Relaxed structures from a DFT study of star-C4 adsorbed on Mo(110)

They can include metastable forms and reference structures, such as a clean host or a free molecule. Learned potentials proposed many of the starting structures, and made any amorphous part.

A slab (C4Mo64), relaxed in rev-vdW-DF2 with the first 32 atoms held:
68
Lattice="10.9074 0 0 -3.6358 10.2836 0 0 0 22.5" pbc="T T F"
Mo 0 0 6
Mo 2.727 0 6
Mo 5.454 0 6
Mo 8.181 0 6
Mo -0.909 2.571 6
Mo 1.818 2.571 6
Mo 4.545 2.571 6
Mo 7.272 2.571 6
Mo -1.818 5.142 6
Mo 0.909 5.142 6
Mo 3.636 5.142 6
Mo 6.363 5.142 6
Mo -2.727 7.713 6
Mo 0 7.713 6
Mo 2.727 7.713 6
Mo 5.454 7.713 6
Mo 0.909 1.285 8.226
Mo 3.636 1.285 8.226
Mo 6.363 1.285 8.226
Mo 9.089 1.285 8.226
Mo 0 3.856 8.226
Mo 2.727 3.856 8.226
Mo 5.454 3.856 8.226
Mo 8.181 3.856 8.226
Mo -0.909 6.427 8.226
Mo 1.818 6.427 8.226
Mo 4.545 6.427 8.226
Mo 7.272 6.427 8.226
Mo -1.818 8.998 8.226
Mo 0.909 8.998 8.226
Mo 3.636 8.998 8.226
Mo 6.363 8.998 8.226
Mo 1.838 2.602 10.436
Mo -0.887 10.268 10.443
Mo 7.249 10.255 10.436
Mo 5.456 0.002 10.456
Mo 4.534 2.592 10.486
Mo 7.26 2.581 10.468
Mo 9.996 2.573 10.454
Mo 0.955 5.148 10.456
Mo 6.364 5.141 10.485
Mo 9.076 5.149 10.468
Mo 3.655 5.153 10.451
Mo -0.002 7.71 10.456
Mo 2.726 7.713 10.475
Mo 5.45 7.691 10.451
Mo 8.157 7.716 10.486
Mo 4.554 10.238 10.456
Mo 1.044 1.19 12.534
Mo 3.702 1.22 12.616
Mo 6.339 1.31 12.599
Mo 8.979 1.328 12.598
Mo 5.411 3.849 12.622
Mo -0.077 3.947 12.598
Mo -0.94 6.442 12.599
Mo 1.836 6.383 12.564
Mo 4.563 6.414 12.63
Mo 7.264 6.47 12.622
Mo -1.734 8.958 12.616
Mo 0.907 8.999 12.626
Mo 3.683 8.996 12.564
Mo 2.586 3.732 12.82
Mo 8.137 3.887 12.774
Mo 6.433 9.173 12.82
C 9.54 2.895 13.945
C 10.538 0.582 13.997
C 1.147 2.726 13.997
C -0.16 2.042 14.262

A slab (C4Mo64), relaxed in rev-vdW-DF2 with the first 32 atoms held:
68
Lattice="10.9074 0 0 -3.6358 10.2836 0 0 0 22.5" pbc="T T F"
Mo 0 0 6
Mo 2.727 0 6
Mo 5.454 0 6
Mo 8.181 0 6
Mo -0.909 2.571 6
Mo 1.818 2.571 6
Mo 4.545 2.571 6
Mo 7.272 2.571 6
Mo -1.818 5.142 6
Mo 0.909 5.142 6
Mo 3.636 5.142 6
Mo 6.363 5.142 6
Mo -2.727 7.713 6
Mo 0 7.713 6
Mo 2.727 7.713 6
Mo 5.454 7.713 6
Mo 0.909 1.285 8.226
Mo 3.636 1.285 8.226
Mo 6.363 1.285 8.226
Mo 9.089 1.285 8.226
Mo 0 3.856 8.226
Mo 2.727 3.856 8.226
Mo 5.454 3.856 8.226
Mo 8.181 3.856 8.226
Mo -0.909 6.427 8.226
Mo 1.818 6.427 8.226
Mo 4.545 6.427 8.226
Mo 7.272 6.427 8.226
Mo -1.818 8.998 8.226
Mo 0.909 8.998 8.226
Mo 3.636 8.998 8.226
Mo 6.363 8.998 8.226
Mo 5.506 0.055 10.405
Mo 7.304 2.615 10.428
Mo 0.923 5.114 10.45
Mo -0.044 7.654 10.412
Mo 8.187 0.013 10.474
Mo -0.896 2.565 10.47
Mo 1.83 2.559 10.47
Mo 4.552 2.572 10.48
Mo 3.626 5.133 10.472
Mo 9.089 5.129 10.479
Mo 6.357 5.15 10.469
Mo 2.733 7.701 10.482
Mo 5.432 7.729 10.487
Mo 8.153 7.708 10.451
Mo -0.924 10.28 10.479
Mo 7.273 10.272 10.481
Mo 0.908 9 12.379
Mo 0.907 1.288 12.613
Mo 9.059 1.265 12.614
Mo 2.725 3.841 12.631
Mo 5.468 3.835 12.605
Mo 8.182 3.842 12.586
Mo 0.04 3.881 12.609
Mo -0.892 6.422 12.589
Mo 4.566 6.397 12.607
Mo 7.277 6.469 12.605
Mo 6.338 8.989 12.641
Mo 3.61 1.305 12.689
Mo 6.353 1.252 12.675
Mo 1.875 6.421 12.759
Mo -1.833 9.033 12.795
Mo 3.613 8.958 12.763
C 5.31 0.094 13.951
C 1.866 7.985 14.056
C -0.362 9.092 14.132
C 1.063 9.141 14.47

A slab (C4Mo64), relaxed in rev-vdW-DF2 with the first 32 atoms held:
68
Lattice="10.9074 0 0 -3.6358 10.2836 0 0 0 22.5" pbc="T T F"
Mo 0 0 6
Mo 2.727 0 6
Mo 5.454 0 6
Mo 8.181 0 6
Mo -0.909 2.571 6
Mo 1.818 2.571 6
Mo 4.545 2.571 6
Mo 7.272 2.571 6
Mo -1.818 5.142 6
Mo 0.909 5.142 6
Mo 3.636 5.142 6
Mo 6.363 5.142 6
Mo -2.727 7.713 6
Mo 0 7.713 6
Mo 2.727 7.713 6
Mo 5.454 7.713 6
Mo 0.909 1.285 8.226
Mo 3.636 1.285 8.226
Mo 6.363 1.285 8.226
Mo 9.089 1.285 8.226
Mo 0 3.856 8.226
Mo 2.727 3.856 8.226
Mo 5.454 3.856 8.226
Mo 8.181 3.856 8.226
Mo -0.909 6.427 8.226
Mo 1.818 6.427 8.226
Mo 4.545 6.427 8.226
Mo 7.272 6.427 8.226
Mo -1.818 8.998 8.226
Mo 0.909 8.998 8.226
Mo 3.636 8.998 8.226
Mo 6.363 8.998 8.226
Mo 9.958 2.493 10.399
Mo 0.969 5.206 10.399
Mo 2.715 -0.001 10.48
Mo 5.451 0.002 10.466
Mo 1.841 2.554 10.462
Mo 4.541 2.583 10.48
Mo 7.268 2.552 10.484
Mo 6.366 5.142 10.468
Mo 9.083 5.147 10.462
Mo 3.651 5.161 10.467
Mo -2.726 7.71 10.468
Mo 0.016 7.723 10.484
Mo 2.754 7.735 10.452
Mo 5.46 7.709 10.469
Mo 4.533 10.25 10.452
Mo 7.258 10.263 10.467
Mo 0.009 3.85 12.312
Mo 3.681 1.254 12.604
Mo 6.409 1.296 12.599
Mo 5.436 3.868 12.638
Mo 4.506 6.373 12.614
Mo 7.287 6.416 12.633
Mo -1.835 9.011 12.638
Mo 0.914 8.951 12.599
Mo 3.645 8.992 12.589
Mo 6.4 9.053 12.614
Mo 9.195 1.402 12.74
Mo 8.117 3.914 12.7
Mo 1.744 6.289 12.739
Mo -0.984 6.468 12.701
Mo 0.991 1.284 12.755
Mo 2.756 3.78 12.755
C 9.676 3.161 13.937
C 0.246 5.25 13.937
C 1.211 2.999 13.958
C 0.051 3.821 14.384
